Relaxed structures: I4/mmm MoSi2(110) on P63/mmc Ti2GaC(0001)

4 cells of MoSi2(110) on 9 of Ti2GaC(0001), with [1-1-1] along [11-20]; the film is strained by +1.8% and +1.6% in the plane and −0.4% along its normal. The learned potential PET-MAD placed the film on the substrate, for up to three pairs of terminations. DFT then relaxed up to 6 Å on each side of the interface, with the rest of the substrate held and the rest of the film rigid, and the same atoms of each slab alone.

The interface (18 C, 18 Ga, 24 Mo, 48 Si and 36 Ti atoms), relaxed in r2SCAN+rVV10:
144
Lattice="9.1931 0 0 -4.5966 7.9615 0 0 0 38.4" pbc="T T F"
Ga 0.001 1.769 6.934
Ga 3.066 1.769 6.934
Ga 6.13 1.769 6.934
Ga -1.531 4.423 6.934
Ga 1.534 4.423 6.934
Ga 4.598 4.423 6.934
Ga -3.063 7.076 6.934
Ga 0.001 7.076 6.934
Ga 3.066 7.076 6.934
Ti 1.53 0.885 9.059
Ti 4.595 0.885 9.059
Ti 7.659 0.885 9.059
Ti -0.002 3.539 9.059
Ti 3.063 3.539 9.059
Ti 6.127 3.539 9.059
Ti -1.534 6.193 9.059
Ti 1.53 6.193 9.059
Ti 4.595 6.193 9.059
C 3.062 -0.001 10.216
C 6.127 -0.001 10.216
C 9.191 -0.001 10.216
C 1.53 2.653 10.216
C 4.594 2.653 10.216
C 7.659 2.653 10.216
C -0.002 5.307 10.216
C 3.062 5.307 10.216
C 6.127 5.307 10.216
Ti -0.002 1.769 11.356
Ti 3.062 1.769 11.356
Ti 6.126 1.769 11.356
Ti -1.535 4.423 11.356
Ti 1.53 4.423 11.356
Ti 4.594 4.423 11.356
Ti -3.067 7.077 11.356
Ti -0.002 7.077 11.356
Ti 3.062 7.077 11.356
Ga 1.532 0.885 13.515
Ga 4.597 0.885 13.515
Ga 7.661 0.885 13.515
Ga 0 3.538 13.515
Ga 3.064 3.538 13.515
Ga 6.129 3.538 13.515
Ga -1.532 6.192 13.515
Ga 1.532 6.192 13.515
Ga 4.597 6.192 13.515
Ti 0.035 1.786 15.661
Ti 3.071 1.766 15.729
Ti 6.107 1.781 15.66
Ti -1.519 4.443 15.713
Ti 1.537 4.421 15.725
Ti 4.598 4.42 15.716
Ti 3.066 7.046 15.661
Ti -3.036 7.072 15.716
Ti -0.01 7.066 15.724
C 0.012 0.001 16.767
C -1.52 2.655 16.769
C -3.061 5.303 16.842
C 1.538 7.96 16.774
C 3.074 0.007 16.863
C 1.544 2.653 16.863
C 4.599 2.652 16.864
C 0.012 5.304 16.865
C 3.071 5.302 16.853
Ti 7.671 0.883 17.826
Ti 1.502 0.889 18.03
Ti 4.639 0.885 18.025
Ti -0.006 3.503 18.032
Ti 6.151 3.522 17.989
Ti 1.562 6.22 18.025
Ti 4.596 6.211 17.987
Ti 3.064 3.54 18.077
Ti -1.521 6.188 18.086
Si 5.382 2.255 20.244
Si -1.544 3.614 20.222
Si 3.121 6.159 20.238
Si -3.765 7.457 20.223
Si 0.718 7.482 20.238
Si 0.839 2.241 20.253
Mo 3.088 0.896 20.399
Mo 7.692 0.888 20.357
Mo 0.798 4.863 20.396
Mo 5.376 4.861 20.408
Si 3.105 3.542 20.575
Si -1.519 6.195 20.577
Si 6.544 0.227 22.509
Si -0.363 1.543 22.511
Si 1.94 0.228 22.56
Si 4.24 1.548 22.561
Mo 1.921 2.867 22.616
Mo 6.538 2.882 22.572
Si -0.355 4.204 22.557
Si 4.268 4.222 22.626
Si -2.683 5.514 22.629
Si 1.941 5.531 22.559
Mo -0.337 6.87 22.615
Mo 4.242 6.855 22.574
Mo 3.092 0.887 24.835
Mo 7.688 0.887 24.824
Si 0.794 2.216 24.833
Si 5.408 2.216 24.812
Si -1.515 3.524 24.814
Si 3.074 3.533 24.836
Mo 0.793 4.869 24.836
Mo 5.39 4.868 24.846
Si -1.488 6.203 24.836
Si 3.103 6.21 24.813
Si -3.822 7.521 24.814
Si 0.793 7.52 24.834
Si 1.967 0.232 27.076
Si 6.563 0.232 27.076
Si -0.377 1.542 27.076
Si 4.219 1.542 27.076
Mo 1.943 2.877 27.075
Mo 6.539 2.877 27.075
Si -0.331 4.213 27.076
Si 4.265 4.213 27.076
Si -2.676 5.523 27.076
Si 1.921 5.523 27.076
Mo -0.355 6.858 27.075
Mo 4.241 6.858 27.075
Mo 3.093 0.886 29.285
Mo 7.69 0.886 29.285
Si 0.811 2.222 29.328
Si 5.408 2.222 29.328
Si -1.519 3.531 29.326
Si 3.078 3.531 29.326
Mo 0.795 4.867 29.285
Mo 5.391 4.867 29.285
Si -1.487 6.202 29.328
Si 3.11 6.202 29.328
Si -3.817 7.512 29.326
Si 0.779 7.512 29.326
Si 1.963 0.232 31.537
Si 6.56 0.232 31.537
Si -0.373 1.54 31.537
Si 4.223 1.54 31.537
Mo 1.946 2.877 31.452
Mo 6.543 2.877 31.452
Si -0.335 4.213 31.537
Si 4.261 4.213 31.537
Si -2.671 5.52 31.537
Si 1.925 5.52 31.537
Mo -0.352 6.857 31.452
Mo 4.245 6.857 31.452

The strained slab of I4/mmm MoSi2(110) alone (24 Mo and 48 Si atoms), relaxed in r2SCAN+rVV10:
72
Lattice="9.1931 0 0 -4.5966 7.9615 0 0 0 25.6" pbc="T T F"
Si 0.886 2.233 7.182
Si 5.483 2.233 7.182
Si -1.519 3.522 7.182
Si 3.078 3.522 7.182
Si -1.412 6.214 7.182
Si 3.184 6.214 7.182
Si -3.817 7.503 7.182
Si 0.78 7.503 7.182
Mo 3.131 0.887 7.272
Mo 7.728 0.887 7.272
Mo 0.833 4.868 7.272
Mo 5.429 4.868 7.272
Si 2.001 0.233 9.398
Si 6.598 0.233 9.398
Si -0.335 1.541 9.398
Si 4.261 1.541 9.398
Mo 1.982 2.878 9.444
Mo 6.578 2.878 9.444
Si -0.297 4.214 9.398
Si 4.299 4.214 9.398
Si -2.634 5.522 9.398
Si 1.963 5.522 9.398
Mo -0.316 6.859 9.444
Mo 4.28 6.859 9.444
Mo 3.131 0.887 11.671
Mo 7.727 0.887 11.671
Si 0.841 2.22 11.669
Si 5.438 2.22 11.669
Si -1.474 3.536 11.669
Si 3.122 3.536 11.669
Mo 0.833 4.868 11.671
Mo 5.429 4.868 11.671
Si -1.457 6.2 11.669
Si 3.14 6.2 11.669
Si -3.773 7.517 11.669
Si 0.824 7.517 11.669
Si 2.005 0.233 13.915
Si 6.601 0.233 13.915
Si -0.339 1.543 13.915
Si 4.257 1.543 13.915
Mo 1.981 2.878 13.915
Mo 6.578 2.878 13.915
Si -0.293 4.214 13.915
Si 4.303 4.214 13.915
Si -2.638 5.524 13.915
Si 1.959 5.524 13.915
Mo -0.317 6.858 13.915
Mo 4.279 6.858 13.915
Mo 3.131 0.886 16.125
Mo 7.728 0.886 16.125
Mo 0.833 4.867 16.125
Mo 5.429 4.867 16.125
Si 0.849 2.222 16.167
Si 5.446 2.222 16.167
Si -1.481 3.532 16.165
Si 3.116 3.532 16.165
Si -1.449 6.203 16.167
Si 3.148 6.203 16.167
Si -3.779 7.513 16.165
Si 0.817 7.513 16.165
Mo 1.984 2.877 18.291
Mo 6.581 2.877 18.291
Mo -0.314 6.858 18.291
Mo 4.283 6.858 18.291
Si 2.001 0.233 18.376
Si 6.598 0.233 18.376
Si -0.335 1.54 18.377
Si 4.261 1.54 18.377
Si -0.297 4.213 18.376
Si 4.3 4.213 18.376
Si -2.633 5.521 18.377
Si 1.963 5.521 18.377
